Relaxed point defects in Ga2InO3N (Ima2)

Each is one defect in a periodic cell, named by the atoms that it adds and removes. Nearby atoms may have rearranged, and its site needn't be the most stable one. Unless it was free, the lattice is the bulk crystal's, which may come from another functional.

One interstitial Ga atom (Ga25In12N12O36, charge +2, atomic moments summing to 0.8 μB), loosely relaxed in r2SCAN:
85
Lattice="0 8.5357 -6.1156 0 -8.5357 -6.1156 -9.1512 -4.2679 -3.0578" pbc="T T T"
N -7.506 -4.322 -13.715
Ga -8.932 -4.168 -12.5
Ga -6.083 -4.236 -12.359
Ga -7.678 -1.037 -12.271
O -6.159 -2.173 -12.177
O -2.99 -2.165 -12.188
Ga -1.464 -1.046 -12.21
O -7.638 -4.235 -10.86
O -4.555 -4.296 -10.792
In -7.685 -6.374 -10.715
In -4.519 -2.171 -10.709
N -7.851 0.05 -10.715
N -7.639 -8.505 -10.613
N -4.868 -0.047 -10.562
N -1.38 0.02 -10.617
Ga -6.572 -0.459 -9.512
Ga -9.142 -8.575 -9.333
Ga -6.145 -8.515 -9.343
O -6.104 -6.46 -9.173
O -3.068 -6.461 -9.163
O -2.961 -2.303 -9.169
O -6.151 -2.227 -9.191
O -9.129 -2.064 -9.21
O -0.019 -2.086 -9.233
Ga -2.38 -0.552 -9.16
O -9.125 2.046 -9.167
O -0.008 2.038 -9.204
O -5.891 2.193 -9.161
O -3.171 2.383 -9.17
O -9.14 -10.603 -9.132
Ga -4.582 -5.294 -9.09
Ga -1.394 -3.416 -9.118
Ga -7.728 -3.344 -9.126
Ga -4.364 0.959 -9.05
Ga -4.624 3.658 -9.124
O -7.629 -0.078 -7.85
O -7.626 -8.571 -7.793
O -4.579 -8.454 -7.69
In -7.527 2.062 -7.667
In -1.54 2.088 -7.66
In -4.59 -10.545 -7.613
In -1.534 -6.453 -7.632
In -7.645 -6.439 -7.639
In -4.586 -2.063 -7.644
O -1.364 -0.081 -7.615
N -7.659 -4.315 -7.514
N -1.512 -4.344 -7.484
N -4.58 -4.205 -7.52
N -1.606 4.23 -7.537
O -4.793 0.083 -7.45
N -4.587 4.433 -7.443
Ga -6.116 -4.229 -6.318
Ga -3.056 -4.24 -6.299
Ga -3.074 4.27 -6.275
Ga -0.146 4.336 -6.313
Ga -4.647 -7.475 -6.062
O -6.096 -6.276 -6.106
O -3.127 -6.34 -6.08
O -0.03 -2.26 -6.09
O -9.132 -2.217 -6.109
O -6.14 -2.205 -6.135
O -3.026 -2.188 -6.136
Ga -7.63 -1.055 -6.065
O -3.086 2.224 -6.118
O -6.088 2.283 -6.064
Ga -1.503 -1.087 -5.937
Ga -4.61 1.133 -5.853
O -7.632 -4.232 -4.685
O -4.607 -4.177 -4.742
O -1.543 -4.236 -4.674
O -1.481 4.261 -4.72
In -7.577 -6.36 -4.577
In -1.603 -6.377 -4.588
In -4.581 -2.07 -4.618
In -1.51 2.129 -4.606
N -4.578 0.016 -4.357
N -1.535 0.022 -4.412
Ga -3.043 0.018 -3.17
Ga -0.003 -0.015 -3.197
O -6.123 -2.029 -3.055
Ga -7.617 -3.206 -3.031
Ga -1.542 -3.22 -2.997
O -0.031 -2.052 -3.025
O -3.048 -2.042 -3.041
O -1.524 -0.037 -1.612

One interstitial In atom (Ga24In13N12O36, charge +3), loosely relaxed in r2SCAN:
85
Lattice="0 8.5357 -6.1156 0 -8.5357 -6.1156 -9.1512 -4.2679 -3.0578" pbc="T T T"
N -7.624 -4.291 -13.573
Ga -6.003 -4.303 -12.487
O -3 -2.231 -12.246
Ga -1.531 -1.025 -12.233
O -6.171 -2.284 -12.097
Ga -7.791 -2.098 -10.933
N -7.627 -8.398 -10.756
In -7.619 -6.224 -10.75
O -4.511 -4.319 -10.833
In -4.491 -2.209 -10.68
N -1.602 0.088 -10.7
N -7.59 -0.114 -10.559
O -7.566 -4.033 -10.522
N -4.616 -0.061 -10.544
Ga -9.103 -8.477 -9.486
Ga -6.165 -8.47 -9.518
Ga -0.141 -0.061 -9.5
Ga -3.05 0.006 -9.366
O -9.087 -10.526 -9.179
O -3.058 -6.531 -9.156
O -6.073 -6.414 -9.228
O -9.01 -2.096 -9.244
O -6.145 -2.063 -9.158
O -3 -2.039 -9.167
O -0.041 -1.992 -9.199
Ga -6.075 0.022 -9.22
O -6.092 2.039 -9.176
O -3.11 2.046 -9.234
Ga -4.54 -5.309 -9.107
Ga -1.504 -3.221 -9.132
O -0.043 1.876 -9.066
Ga -4.59 3.229 -9.135
Ga -7.55 -3.283 -8.737
O -7.62 -8.375 -8.093
In -7.689 -6.302 -7.751
O -1.61 -0.053 -7.804
O -7.641 -0.02 -7.808
In -1.487 -6.412 -7.662
O -4.622 0.048 -7.715
N -1.505 -4.278 -7.566
In -4.551 -2.096 -7.637
In -7.622 2.108 -7.648
In -1.664 2.065 -7.649
N -4.53 4.321 -7.576
N -4.567 -4.241 -7.504
N -1.515 4.199 -7.52
O -4.752 -8.532 -7.411
N -7.587 -4.316 -7.26
In -6.63 -8.742 -6.343
Ga -2.986 -4.202 -6.325
Ga -3.04 4.264 -6.289
Ga -0.044 4.324 -6.261
Ga -6.015 -4.28 -6.164
O -0.031 -2.141 -6.214
O -6.085 -6.475 -6.074
O -9.142 -6.35 -6.088
O -2.988 -6.213 -6.092
O -9.11 -2.208 -6.141
O -6.116 -2.196 -6.119
O -3.024 -2.205 -6.097
Ga -7.621 -1.022 -6.109
Ga -1.536 -1.011 -6.115
O -3.092 2.219 -6.084
O -6.056 2.267 -6.125
O -0.026 6.318 -6.129
Ga -4.589 1.045 -6.034
Ga -4.361 -7.379 -5.876
O -4.65 -4.303 -4.68
O -1.525 -4.177 -4.686
O -1.476 4.307 -4.705
In -7.637 -6.324 -4.559
In -1.433 -6.277 -4.576
O -7.628 -4.208 -4.563
In -4.592 -2.16 -4.587
In -1.495 2.187 -4.602
N -1.431 0.056 -4.534
N -4.553 -0.022 -4.442
Ga -2.949 -0.004 -3.372
O -2.978 -2.006 -3.085
Ga -0.03 -0.005 -3.119
Ga -1.499 -3.251 -2.997
O -6.114 -1.974 -3.003
Ga -7.606 -3.183 -2.931
O -1.523 -0.028 -1.686
In -4.475 -2.097 -1.579

One interstitial In atom (Ga24In13N12O36, charge +1), loosely relaxed in r2SCAN:
85
Lattice="0 8.5357 -6.1156 0 -8.5357 -6.1156 -9.1512 -4.2679 -3.0578" pbc="T T T"
N -7.329 -4.324 -13.799
Ga -8.672 -3.835 -12.673
Ga -5.96 -4.329 -12.327
O -6.106 -2.181 -12.198
O -2.955 -2.193 -12.179
O -9.096 -2.086 -12.239
Ga -1.427 -1.06 -12.168
Ga -7.548 -0.954 -12.187
O -7.556 -4.214 -10.96
O -4.577 -4.325 -10.801
In -7.758 -6.35 -10.705
In -4.511 -2.148 -10.7
N -1.146 0.07 -10.652
In -7.586 2.158 -10.676
N -7.629 -8.499 -10.611
N -7.705 0.04 -10.603
N -4.74 -0.02 -10.547
Ga -6.125 -8.519 -9.371
Ga -9.104 -8.621 -9.323
Ga -6.352 -0.197 -9.324
O -6.104 -6.468 -9.204
Ga -7.695 -3.296 -9.164
O -3.021 -2.6 -9.203
O -0.163 -2.273 -9.18
O -6.142 -2.129 -9.185
O -9.105 -2.04 -9.167
O -9.142 1.988 -9.153
O -3.176 2.355 -9.186
O -9.08 -10.613 -9.117
O -3.066 -6.468 -9.145
Ga -4.582 -5.304 -9.097
Ga -1.472 -3.692 -9.14
O -6.029 2.072 -9.145
Ga -4.714 3.462 -9.099
Ga -3.822 0.617 -9.026
In -1.874 -0.88 -8.887
O -7.561 -8.583 -7.762
O -7.698 -0.063 -7.765
O -4.541 -8.486 -7.692
In -4.575 -2.121 -7.664
In -4.569 -10.609 -7.615
In -7.597 -6.456 -7.632
In -1.514 -6.525 -7.601
N -7.653 -4.322 -7.554
O -4.95 0.039 -7.565
In -1.532 1.999 -7.635
In -7.625 2.077 -7.633
N -4.587 -4.256 -7.489
N -1.535 4.159 -7.532
N -4.52 4.359 -7.457
N -1.506 -4.433 -7.429
O -0.965 -0.046 -7.175
Ga -3.06 -4.3 -6.273
Ga -6.121 -4.247 -6.31
Ga -3.006 4.245 -6.282
Ga -0.056 4.236 -6.305
Ga -9.114 -4.293 -6.236
O -3.112 -6.367 -6.067
O -6.087 -6.304 -6.101
O -9.135 -2.225 -6.1
O -6.136 -2.227 -6.121
O -3.001 -2.217 -6.131
Ga -7.629 -1.057 -6.064
O -3.112 2.141 -6.134
O -6.132 2.227 -6.061
Ga -4.625 -7.5 -6.032
O -0.015 -2.361 -6.023
Ga -4.655 1.058 -5.92
Ga -1.459 -1.166 -5.752
O -1.52 4.139 -4.769
O -1.564 -4.255 -4.66
O -7.647 -4.24 -4.73
O -4.662 -4.238 -4.698
In -1.606 -6.377 -4.57
In -4.555 -2.128 -4.611
In -1.531 2.025 -4.624
N -4.56 -0.023 -4.39
N -1.544 -0.033 -4.274
Ga -7.557 -3.2 -3.1
O -6.092 -2.02 -3.067
Ga -3.081 -0.003 -3.105
Ga -1.531 -3.271 -2.967
O -3.034 -2.085 -3.031
O -0.011 -2.091 -3.023
O -1.526 -0.075 -1.557

One interstitial In atom (Ga24In13N12O36, charge +2, atomic moments summing to 0.8 μB), loosely relaxed in r2SCAN:
85
Lattice="0 8.5357 -6.1156 0 -8.5357 -6.1156 -9.1512 -4.2679 -3.0578" pbc="T T T"
N -7.432 -4.352 -13.718
Ga -8.844 -4.122 -12.523
Ga -6.024 -4.297 -12.347
Ga -7.631 -1.05 -12.27
O -9.119 -2.226 -12.244
O -6.123 -2.196 -12.173
O -2.949 -2.191 -12.163
Ga -1.418 -1.071 -12.203
O -7.587 -4.263 -10.874
O -4.554 -4.365 -10.802
In -7.686 -6.394 -10.708
In -4.507 -2.232 -10.707
N -7.817 0.022 -10.709
N -1.261 0.044 -10.669
In -7.547 2.142 -10.676
N -7.613 -8.525 -10.617
N -4.821 -0.087 -10.516
Ga -6.561 -0.529 -9.513
Ga -6.123 -8.545 -9.35
Ga -9.099 -8.61 -9.319
O -6.084 -6.494 -9.171
O -3.013 -2.588 -9.192
O -6.134 -2.286 -9.188
O -9.077 -2.065 -9.181
O -0.062 -2.118 -9.211
O -9.09 2.003 -9.154
O -9.08 -10.624 -9.119
O -9.146 -6.579 -9.114
O -3.033 -6.481 -9.14
Ga -4.56 -5.328 -9.075
Ga -1.365 -3.536 -9.11
Ga -7.72 -3.392 -9.128
In -2.345 -0.67 -9.066
O -5.884 2.21 -9.142
O -3.15 2.312 -9.145
Ga -4.568 3.649 -9.113
Ga -4.435 0.975 -9.016
O -7.577 -8.603 -7.793
O -7.562 -0.105 -7.832
O -4.524 -8.483 -7.66
In -4.555 -10.575 -7.599
In -7.6 -6.472 -7.621
In -1.493 -6.498 -7.602
In -4.585 -2.124 -7.636
In -7.531 2.033 -7.639
In -1.504 2.072 -7.631
N -7.641 -4.349 -7.508
N -4.574 -4.262 -7.486
N -1.575 4.204 -7.528
N -1.476 -4.397 -7.446
O -1.202 -0.046 -7.432
O -4.69 0.057 -7.418
N -4.537 4.405 -7.429
Ga -6.104 -4.262 -6.295
Ga -3.036 -4.281 -6.29
Ga -3.032 4.241 -6.255
Ga -0.116 4.298 -6.308
Ga -9.121 -4.317 -6.234
O -9.145 -6.354 -6.066
O -3.099 -6.374 -6.058
O -6.065 -6.319 -6.082
O -9.098 -2.245 -6.092
O -6.111 -2.236 -6.115
O -2.984 -2.222 -6.138
Ga -7.599 -1.084 -6.058
O -6.071 2.229 -6.06
O -3.054 2.206 -6.089
Ga -4.61 -7.512 -6.035
Ga -1.459 -1.13 -5.864
Ga -4.571 1.11 -5.82
O -7.593 -4.262 -4.685
O -4.563 -4.201 -4.727
O -1.425 4.201 -4.728
In -1.572 -6.382 -4.576
O -1.513 -4.26 -4.648
In -4.53 -2.091 -4.615
In -1.476 2.076 -4.593
N -1.515 -0.017 -4.354
N -4.542 -0.011 -4.331
O -6.077 -2.055 -3.052
Ga -3.022 -0.006 -3.122
Ga -7.565 -3.232 -3.031
Ga -1.51 -3.246 -2.98
O -3.018 -2.076 -3.024
O -1.487 -0.071 -1.598

O in place of one N atom (Ga24In12N11O37, charge +1), loosely relaxed in r2SCAN:
84
Lattice="0 8.5357 -6.1156 0 -8.5357 -6.1156 -9.1512 -4.2679 -3.0578" pbc="T T T"
O -7.626 -4.278 -13.651
Ga -6.059 -4.27 -12.32
O -9.107 -2.253 -12.225
O -6.145 -2.253 -12.226
O -3.015 -2.221 -12.22
Ga -7.626 -1.038 -12.158
Ga -1.519 -1.031 -12.162
O -7.625 -4.242 -10.86
O -4.578 -4.303 -10.783
In -7.626 -6.385 -10.69
In -4.564 -2.165 -10.703
N -7.626 -8.514 -10.568
N -7.626 0.034 -10.57
N -4.575 -0.03 -10.578
N -1.491 0.038 -10.566
Ga -3.049 0.002 -9.357
Ga -6.097 -8.536 -9.343
Ga -6.1 -0.005 -9.348
Ga -0.043 -0.002 -9.263
O -9.122 -10.597 -9.151
O -6.073 -6.485 -9.168
O -3.081 -6.491 -9.167
O -9.125 -2.058 -9.177
O -6.126 -2.057 -9.177
O -3.01 -2.038 -9.164
O -0.001 -2.02 -9.183
O -3.085 2.047 -9.162
Ga -4.571 -5.308 -9.095
Ga -7.626 -3.227 -9.105
Ga -1.52 -3.231 -9.109
O -6.1 2.07 -9.136
Ga -4.581 3.237 -9.105
O -7.625 -8.58 -7.727
O -4.585 -8.5 -7.733
O -7.626 -0.07 -7.727
O -4.59 0.042 -7.735
O -1.52 -0.035 -7.725
In -4.567 -10.626 -7.643
In -7.626 -6.449 -7.643
In -1.529 -6.445 -7.649
In -4.575 -2.092 -7.647
In -7.626 2.046 -7.634
In -1.537 2.103 -7.645
N -7.626 -4.31 -7.525
N -1.515 -4.305 -7.523
N -4.568 -4.227 -7.52
N -1.526 4.238 -7.521
N -4.611 4.306 -7.508
Ga -6.091 -4.274 -6.306
Ga -3.045 -4.264 -6.299
Ga -0.003 -4.267 -6.285
Ga -3.053 4.269 -6.299
Ga -0.002 4.263 -6.29
Ga -4.576 -7.493 -6.053
O -6.073 -6.309 -6.104
O -3.075 -6.315 -6.107
O -9.123 -2.237 -6.102
O -6.129 -2.236 -6.102
O -3.02 -2.223 -6.109
O -0.027 -2.217 -6.11
Ga -4.579 1.037 -6.051
O -6.099 2.248 -6.126
O -3.091 2.23 -6.106
O 0 6.338 -6.078
Ga -7.626 -1.057 -6.041
Ga -1.529 -1.04 -6.038
O -4.577 -4.309 -4.668
O -1.515 -4.232 -4.676
O -1.51 4.31 -4.677
In -7.626 -6.369 -4.594
In -1.533 -6.358 -4.585
O -7.624 -4.237 -4.644
In -4.572 -2.177 -4.591
In -1.525 2.177 -4.589
N -4.585 -0.038 -4.466
N -1.533 0.04 -4.463
Ga -3.057 0.005 -3.241
Ga -0.011 -0.006 -3.247
Ga -7.626 -3.189 -3.051
Ga -1.524 -3.225 -2.995
O -6.129 -2.062 -3.035
O -3.025 -2.047 -3.049
O -0.028 -2.042 -3.046
O -1.522 -0.041 -1.61

O in place of one Ga atom (Ga23In12N12O37, charge +1), loosely relaxed in r2SCAN:
84
Lattice="0 8.5357 -6.1156 0 -8.5357 -6.1156 -9.1512 -4.2679 -3.0578" pbc="T T T"
N -7.964 -4.29 -13.777
O -9.144 -4.248 -13.145
Ga -1.443 -1.131 -12.371
O -9.138 -1.966 -12.271
O -6.127 -2.221 -12.197
O -2.974 -2.189 -12.237
Ga -7.593 -0.972 -12.178
Ga -6.06 -4.261 -12.134
O -4.506 -4.278 -10.76
In -7.784 -6.282 -10.721
O -7.372 -4.22 -10.697
In -4.495 -2.125 -10.7
N -1.178 0.019 -10.71
N -7.662 -8.482 -10.579
N -7.555 0.038 -10.552
N -4.448 -0.001 -10.508
Ga -6.151 -8.487 -9.362
Ga -9.111 -0.057 -9.357
Ga -6.051 -0.003 -9.314
O -6.102 -6.48 -9.197
O -3.109 -6.504 -9.159
O -0.01 -2.291 -9.231
O -9.079 -2.081 -9.15
O -6.062 -2.03 -9.167
O -2.978 -2.017 -9.151
O -9.112 2.018 -9.166
Ga -4.602 -5.32 -9.091
Ga -1.538 -3.299 -9.125
Ga -7.544 -3.225 -9.087
Ga -3.062 0.014 -9.089
O -3.036 2.038 -9.136
O -6.099 2.09 -9.086
Ga -4.571 3.235 -9.047
O -7.581 -8.54 -7.764
O -4.547 -8.509 -7.692
In -7.622 -6.429 -7.661
In -1.57 -6.431 -7.655
O -7.618 -0.127 -7.749
O -4.653 0.04 -7.7
In -1.386 2.028 -7.654
In -4.615 -10.641 -7.63
In -4.582 -2.119 -7.627
O -1.786 -0.035 -7.625
In -7.631 1.968 -7.578
N -7.63 -4.306 -7.516
N -4.583 -4.257 -7.497
N -1.581 -4.313 -7.505
N -1.524 4.217 -7.502
N -4.673 4.302 -7.447
Ga -6.114 -4.275 -6.296
Ga -3.073 -4.269 -6.254
Ga -0.046 -4.212 -6.322
Ga -3.049 4.221 -6.281
O -6.041 -6.329 -6.103
O -0.036 -6.297 -6.102
O -9.147 -2.236 -6.092
O -6.148 -2.239 -6.086
O -3.083 -2.247 -6.077
O -0.085 -2.19 -6.095
O -3.092 2.213 -6.129
O -6.125 2.259 -6.089
Ga -4.539 -7.507 -6.014
O -3.018 -6.357 -6.029
Ga -7.654 -1.046 -6.036
Ga -1.615 -1.043 -6.017
Ga -4.596 1.057 -6.016
O -7.628 -4.249 -4.722
O -1.545 -4.141 -4.69
O -1.552 4.26 -4.704
In -7.573 -6.383 -4.592
O -4.566 -4.328 -4.622
In -4.61 -2.188 -4.557
In -1.548 2.145 -4.601
In -1.514 -6.23 -4.509
N -4.614 -0.045 -4.445
N -1.564 0.023 -4.442
Ga -0.018 -0.01 -3.265
Ga -7.705 -3.148 -3.198
Ga -3.092 -0.004 -3.222
Ga -1.524 -3.226 -2.969
O -6.187 -2.081 -3.039
O -3.048 -2.057 -3.016
O -0.016 -2.053 -3.027
O -1.501 -0.032 -1.659

O in place of one Ga atom (Ga23In12N12O37, charge -1), loosely relaxed in r2SCAN:
84
Lattice="0 8.5357 -6.1156 0 -8.5357 -6.1156 -9.1512 -4.2679 -3.0578" pbc="T T T"
N -7.868 -4.304 -13.732
O -9.14 -4.249 -12.995
Ga -6.249 -4.214 -12.324
O -6.131 -2.191 -12.217
O -3.014 -2.213 -12.23
O -9.15 -1.797 -12.233
Ga -1.478 -1.118 -12.245
Ga -7.57 -0.921 -12.165
O -4.494 -4.293 -10.763
In -7.774 -6.275 -10.746
O -7.37 -4.212 -10.684
In -4.551 -2.166 -10.696
N -1.265 0.038 -10.676
N -7.64 -8.465 -10.578
N -4.432 -0.033 -10.517
N -7.523 0.057 -10.53
Ga -6.142 -8.486 -9.359
Ga -9.122 -0.047 -9.389
Ga -2.855 -0.071 -9.29
Ga -6.012 0.035 -9.268
O -9.127 -10.524 -9.2
O -6.088 -6.471 -9.19
O -3.098 -6.502 -9.153
O -0.018 -2.42 -9.2
O -9.091 -2.086 -9.164
O -2.993 -2.067 -9.158
O -3.023 2.024 -9.17
Ga -4.593 -5.3 -9.102
Ga -1.565 -3.349 -9.128
Ga -7.552 -3.222 -9.083
O -6.076 -2.027 -9.148
O -6.075 2.077 -9.111
Ga -4.548 3.204 -9.058
O -7.536 -8.518 -7.762
O -7.634 -0.089 -7.753
O -4.519 -8.505 -7.693
In -7.615 -6.416 -7.667
O -4.704 0.039 -7.674
In -1.419 2.028 -7.678
In -4.584 -10.643 -7.635
In -1.556 -6.456 -7.641
In -4.561 -2.086 -7.623
O -1.791 -0.047 -7.624
In -7.716 2.05 -7.613
N -7.635 -4.298 -7.496
N -1.593 -4.335 -7.502
N -4.585 -4.235 -7.498
N -1.566 4.206 -7.488
N -4.69 4.299 -7.475
Ga -0.041 -4.22 -6.356
Ga -6.106 -4.258 -6.285
Ga -3.1 4.203 -6.263
Ga -3.073 -4.293 -6.238
O -0.013 6.254 -6.151
O -6.037 -6.327 -6.101
O -9.146 -2.222 -6.102
O -6.153 -2.224 -6.087
O -3.069 -2.248 -6.069
O -0.078 -2.188 -6.1
O -3.11 2.197 -6.124
O -6.151 2.268 -6.108
Ga -4.526 -7.509 -6.003
O -3.036 -6.341 -6.049
Ga -7.655 -1.009 -6.046
Ga -1.607 -1.04 -6.017
Ga -4.641 1.067 -6.031
O -7.626 -4.232 -4.686
O -1.555 -4.18 -4.7
O -1.58 4.237 -4.705
In -7.574 -6.364 -4.579
O -4.576 -4.318 -4.636
In -4.61 -2.176 -4.565
In -1.549 2.135 -4.612
In -1.422 -6.317 -4.547
N -4.604 -0.032 -4.446
N -1.55 0.016 -4.427
Ga -3.088 -0.001 -3.213
Ga -0.014 -0.014 -3.223
Ga -7.669 -3.164 -3.07
Ga -1.523 -3.27 -2.974
O -3.034 -2.064 -3.033
O -0.011 -2.077 -3.037
O -6.149 -2.048 -3.039
O -1.493 -0.052 -1.624

O in place of one Ga atom (Ga23In12N12O37, charge -3), loosely relaxed in r2SCAN:
84
Lattice="0 8.5357 -6.1156 0 -8.5357 -6.1156 -9.1512 -4.2679 -3.0578" pbc="T T T"
In -4.602 -2.115 -13.73
Ga -6.041 -4.277 -12.29
O -9.084 -2.046 -12.284
Ga -1.53 -1.116 -12.339
O -2.994 -2.27 -12.214
O -6.1 -2.205 -12.184
Ga -7.585 -1.018 -12.176
O -0.104 -0.065 -10.951
N -1.63 0.031 -10.865
In -7.744 -6.277 -10.762
O -7.358 -4.224 -10.719
In -4.532 -2.186 -10.676
In -7.597 2.113 -10.712
N -7.66 -8.438 -10.614
O -4.539 -4.303 -10.636
N -7.485 -0.01 -10.576
In -1.488 2.172 -10.629
N -4.443 -0.075 -10.501
Ga -6.167 -8.514 -9.398
Ga -8.993 -0.105 -9.377
Ga -2.839 -0.066 -9.284
Ga -5.982 0.037 -9.276
O -6.086 -6.503 -9.164
O -0.082 -2.258 -9.173
O -6.106 1.939 -9.169
O -3.097 -6.494 -9.124
Ga -7.529 -3.264 -9.091
Ga -1.569 -3.309 -9.101
O -9.071 -2.137 -9.145
O -3.021 -2.088 -9.105
O -6.09 -2.036 -9.117
O -2.946 1.881 -9.11
Ga -4.602 -5.307 -9.026
Ga -5.157 3.519 -8.861
N -6.844 4.141 -7.979
O -7.596 -8.533 -7.765
O -7.749 0.022 -7.761
In -7.608 -6.428 -7.651
In -1.409 1.972 -7.677
In -7.897 2.332 -7.657
O -4.424 -8.514 -7.622
In -1.564 -6.44 -7.619
In -4.586 -2.096 -7.592
O -1.751 -0.124 -7.583
O -4.747 0.004 -7.623
N -7.619 -4.31 -7.492
N -1.569 -4.312 -7.491
N -1.406 4.142 -7.5
N -4.601 -4.232 -7.418
N -4.404 4.322 -7.322
Ga -9.149 -4.291 -6.252
Ga -0.012 -4.233 -6.328
Ga -6.136 -4.256 -6.189
Ga -3.042 -4.27 -6.233
Ga -2.874 4.252 -6.246
O -0.073 6.208 -6.23
O -6.042 -6.357 -6.099
O -0.001 -6.221 -6.125
O -6.201 -2.185 -6.082
O -0.059 -2.206 -6.084
Ga -7.687 -0.958 -6.094
O -6.123 2.236 -6.097
O -3.051 2.17 -6.095
O -3.081 -6.263 -6.049
O -3.081 -2.264 -6.015
Ga -1.595 -1.066 -5.978
Ga -4.612 1.08 -6.028
Ga -4.509 -7.515 -5.942
O -7.746 -4.269 -4.731
O -1.612 -4.212 -4.674
O -1.622 4.23 -4.65
In -1.539 2.112 -4.596
O -4.828 -4.261 -4.535
In -4.655 -2.149 -4.538
N -4.582 -0.013 -4.431
N -1.539 -0.004 -4.401
Ga -3.079 -0.009 -3.171
O -0.028 -2.115 -3.059
Ga -1.533 -3.303 -2.952
O -3.028 -2.084 -3.018
O -6.168 -1.932 -3.001
O -0.009 2.083 -3.042
Ga -7.812 -3.254 -2.92
O -1.499 -0.029 -1.687

O in place of one Ga atom (Ga23In12N12O37, charge -2, atomic moments summing to 0.7 μB), loosely relaxed in r2SCAN:
84
Lattice="0 8.5357 -6.1156 0 -8.5357 -6.1156 -9.1512 -4.2679 -3.0578" pbc="T T T"
In -4.626 -2.138 -13.755
N -7.179 -4.27 -13.742
O -9.09 -2.059 -12.269
Ga -1.515 -1.122 -12.329
Ga -6.045 -4.285 -12.185
O -3.01 -2.286 -12.241
O -6.071 -2.185 -12.162
Ga -7.584 -1.014 -12.151
O -0.223 -0.123 -11.091
N -1.71 0.093 -10.855
In -7.761 -6.28 -10.736
O -4.517 -4.294 -10.736
In -4.522 -2.137 -10.677
In -7.583 2.136 -10.692
In -1.462 2.199 -10.651
N -7.664 -8.447 -10.587
O -7.334 -4.232 -10.625
N -7.529 0.012 -10.549
N -4.476 -0.02 -10.474
Ga -6.157 -8.521 -9.377
Ga -9.074 -0.07 -9.358
Ga -2.881 -0.071 -9.269
O -9.136 -10.491 -9.185
O -6.083 -6.509 -9.154
O -0.081 -2.223 -9.172
Ga -6.037 0.054 -9.248
O -3.103 -6.496 -9.138
Ga -4.606 -5.313 -9.07
Ga -1.546 -3.312 -9.112
O -9.079 -2.105 -9.134
O -3.013 -2.083 -9.124
O -6.088 -2.016 -9.116
O -6.087 2.044 -9.114
O -3.04 2.034 -9.133
Ga -7.536 -3.239 -9.042
Ga -4.574 3.19 -9.028
O -7.57 -8.547 -7.737
O -7.68 0.006 -7.731
In -1.394 1.991 -7.675
O -4.476 -8.528 -7.648
In -7.608 -6.44 -7.642
In -1.557 -6.442 -7.626
In -4.585 -2.086 -7.6
O -1.791 -0.071 -7.608
O -4.707 0.03 -7.641
In -7.823 2.248 -7.626
N -7.63 -4.317 -7.463
N -1.579 -4.313 -7.498
N -4.611 -4.227 -7.484
N -1.482 4.148 -7.511
N -4.547 4.272 -7.458
Ga -3.084 -4.286 -6.255
Ga -0.036 -4.231 -6.318
Ga -2.997 4.216 -6.285
Ga -6.115 -4.271 -6.231
O -0.054 6.174 -6.196
O -6.039 -6.343 -6.085
O -3.081 -6.271 -6.076
O -9.15 -2.208 -6.096
O -6.176 -2.21 -6.072
O -0.073 -2.2 -6.077
Ga -7.668 -0.983 -6.06
O -6.121 2.227 -6.058
O -3.081 2.188 -6.103
Ga -4.513 -7.521 -5.972
O -3.076 -2.262 -6.047
Ga -1.605 -1.052 -5.998
Ga -4.626 1.058 -6.01
O -7.678 -4.255 -4.666
O -1.549 -4.203 -4.673
O -1.574 4.241 -4.676
O -4.628 -4.315 -4.618
In -1.551 2.128 -4.592
In -4.627 -2.182 -4.542
N -4.589 -0.041 -4.425
N -1.548 0.008 -4.421
Ga -3.079 -0.016 -3.181
Ga -0.014 -0.021 -3.202
Ga -1.518 -3.284 -2.963
Ga -7.743 -3.232 -2.967
O -3.026 -2.086 -3.019
O -0.02 -2.088 -3.034
O -6.174 -2.003 -3.04
O -1.509 -0.041 -1.688
